Relaxed structures from a DFT study of SO2 adsorbed on bare RuAl(110)

They can include metastable forms and reference structures, such as a clean host or a free molecule. Learned potentials proposed many of the starting structures, and made any amorphous part.

A slab (Al32O2Ru32S), relaxed in r2SCAN+rVV10 with the first 32 atoms held:
67
Lattice="11.9071 0 0 -5.9535 8.4196 0 0 0 23" pbc="T T F"
Al 1.488 0 5
Al 4.465 0 5
Al 7.442 0 5
Al 10.419 0 5
Ru 0 2.105 5
Ru 2.977 2.105 5
Ru 5.954 2.105 5
Ru 8.93 2.105 5
Al -1.488 4.21 5
Al 1.488 4.21 5
Al 4.465 4.21 5
Al 7.442 4.21 5
Ru -2.977 6.315 5
Ru 0 6.315 5
Ru 2.977 6.315 5
Ru 5.954 6.315 5
Ru 0 0 7.105
Ru 2.977 0 7.105
Ru 5.954 0 7.105
Ru 8.93 0 7.105
Al -1.488 2.105 7.105
Al 1.488 2.105 7.105
Al 4.465 2.105 7.105
Al 7.442 2.105 7.105
Ru -2.977 4.21 7.105
Ru 0 4.21 7.105
Ru 2.977 4.21 7.105
Ru 5.954 4.21 7.105
Al -4.465 6.315 7.105
Al -1.488 6.315 7.105
Al 1.488 6.315 7.105
Al 4.465 6.315 7.105
Al 7.437 0.003 9.182
Al 10.425 0.002 9.181
Ru 0.002 2.101 9.188
Ru 2.979 2.101 9.194
Ru 5.943 2.115 9.193
Ru 8.933 2.101 9.193
Al -1.481 4.205 9.188
Al 1.476 4.213 9.159
Al 4.474 4.21 9.235
Al 7.445 4.204 9.171
Ru -2.972 6.306 9.193
Ru -0.005 6.315 9.186
Ru 2.988 6.315 9.234
Ru 5.946 6.301 9.227
Al -4.463 8.41 9.179
Al -1.485 8.409 9.187
Ru 0.013 0.07 11.264
Ru 8.93 0.094 11.264
Al 1.512 2.107 11.292
Al 4.454 2.052 11.262
Al 7.422 2.112 11.268
Al -1.474 2.172 11.291
Ru 0.043 4.219 11.279
Ru 8.911 4.22 11.261
Al -4.47 6.326 11.273
Al -1.481 6.29 11.3
Al 1.48 6.333 11.263
Al 4.46 6.423 11.342
Ru -2.978 8.401 11.278
Ru 0.001 8.409 11.278
Ru 2.998 4.189 11.367
Ru 5.971 4.165 11.4
O 4.137 6.374 13.178
O 5.365 4.243 13.382
S 3.916 4.804 13.352

A slab (Al32O2Ru32S), relaxed in rev-vdW-DF2 with the first 32 atoms held:
67
Lattice="11.9714 0 0 -5.9857 8.465 0 0 0 23.1242" pbc="T T F"
Al 1.496 0 5.027
Al 4.489 0 5.027
Al 7.482 0 5.027
Al 10.475 0 5.027
Ru 0 2.116 5.027
Ru 2.993 2.116 5.027
Ru 5.986 2.116 5.027
Ru 8.978 2.116 5.027
Al -1.496 4.233 5.027
Al 1.496 4.233 5.027
Al 4.489 4.233 5.027
Al 7.482 4.233 5.027
Ru -2.993 6.349 5.027
Ru 0 6.349 5.027
Ru 2.993 6.349 5.027
Ru 5.986 6.349 5.027
Ru 0 0 7.143
Ru 2.993 0 7.143
Ru 5.986 0 7.143
Ru 8.978 0 7.143
Al -1.496 2.116 7.143
Al 1.496 2.116 7.143
Al 4.489 2.116 7.143
Al 7.482 2.116 7.143
Ru -2.993 4.233 7.143
Ru 0 4.233 7.143
Ru 2.993 4.233 7.143
Ru 5.986 4.233 7.143
Al -4.489 6.349 7.143
Al -1.496 6.349 7.143
Al 1.496 6.349 7.143
Al 4.489 6.349 7.143
Al 1.496 0.005 9.243
Al 10.494 -0.001 9.192
Ru -0.001 2.123 9.241
Ru 2.994 2.123 9.24
Ru 5.99 2.114 9.241
Ru 8.976 2.116 9.243
Al -1.502 4.241 9.221
Al 1.497 4.232 9.22
Al 4.496 4.24 9.22
Al 7.481 4.242 9.23
Ru -2.997 6.35 9.24
Ru 5.99 6.351 9.24
Al -1.515 8.464 9.194
Al 7.484 0.002 9.272
Ru 0.014 6.357 9.286
Ru 2.978 6.358 9.285
Al 7.479 2.199 11.333
Ru -0.012 4.138 11.302
Ru 3.009 4.136 11.3
Ru -2.99 4.26 11.323
Ru 5.98 4.258 11.321
Ru -2.927 8.448 11.32
Ru 5.916 8.458 11.32
Ru 5.988 0.044 11.405
Ru 8.982 0.049 11.405
Al 1.5 2.029 11.391
Al 4.521 2.111 11.387
Al 10.444 2.12 11.389
Al 1.502 6.174 11.445
Al -1.481 6.324 11.366
Al 4.476 6.326 11.364
Al -4.495 6.392 11.384
S 1.501 8.215 13.077
O 1.498 6.632 13.271
O 7.488 0.433 14.374

A slab (Al32O2Ru32S), relaxed in vdW-DF2 with the first 32 atoms held:
67
Lattice="12.2309 0 0 -6.1155 8.6486 0 0 0 23.6256" pbc="T T F"
Al 1.528 0 5.136
Al 4.586 0 5.136
Al 7.644 0 5.136
Al 10.702 0 5.136
Ru 0 2.162 5.136
Ru 3.058 2.162 5.136
Ru 6.116 2.162 5.136
Ru 9.173 2.162 5.136
Al -1.529 4.324 5.136
Al 1.529 4.324 5.136
Al 4.586 4.324 5.136
Al 7.644 4.324 5.136
Ru -3.058 6.487 5.136
Ru 0 6.487 5.136
Ru 3.058 6.487 5.136
Ru 6.116 6.487 5.136
Ru 0 0 7.298
Ru 3.058 0 7.298
Ru 6.116 0 7.298
Ru 9.173 0 7.298
Al -1.528 2.162 7.298
Al 1.529 2.162 7.298
Al 4.586 2.162 7.298
Al 7.644 2.162 7.298
Ru -3.058 4.324 7.298
Ru 0 4.324 7.298
Ru 3.058 4.324 7.298
Ru 6.116 4.324 7.298
Al -4.586 6.487 7.298
Al -1.528 6.487 7.298
Al 1.529 6.487 7.298
Al 4.586 6.487 7.298
Al 1.528 0.003 9.439
Ru -0.001 2.164 9.435
Ru 3.058 2.164 9.434
Ru 6.12 2.157 9.433
Ru 9.17 2.159 9.435
Al -1.537 4.334 9.415
Al 1.529 4.318 9.417
Al 4.595 4.332 9.414
Al 7.644 4.336 9.428
Ru -3.062 6.488 9.434
Ru 6.12 6.487 9.433
Al -1.547 8.646 9.392
Al 4.605 8.646 9.389
Al 7.646 0.003 9.487
Ru 0.018 6.498 9.498
Ru 3.04 6.499 9.498
Ru -0.028 4.196 11.545
Ru 3.09 4.195 11.544
Al 1.533 2.062 11.641
Al 4.631 2.147 11.63
Al 10.655 2.159 11.634
Al 7.642 2.27 11.553
Ru -3.053 4.358 11.572
Ru 6.108 4.356 11.569
Al -4.594 6.534 11.627
Al -1.513 6.46 11.602
Al 4.575 6.462 11.599
Ru -2.993 8.627 11.567
Ru 6.045 8.639 11.567
Ru 6.111 0.068 11.676
Ru 9.183 0.072 11.676
Al 1.534 6.222 11.687
S 1.533 8.351 13.398
O 1.531 6.722 13.486
O 7.651 0.297 14.754
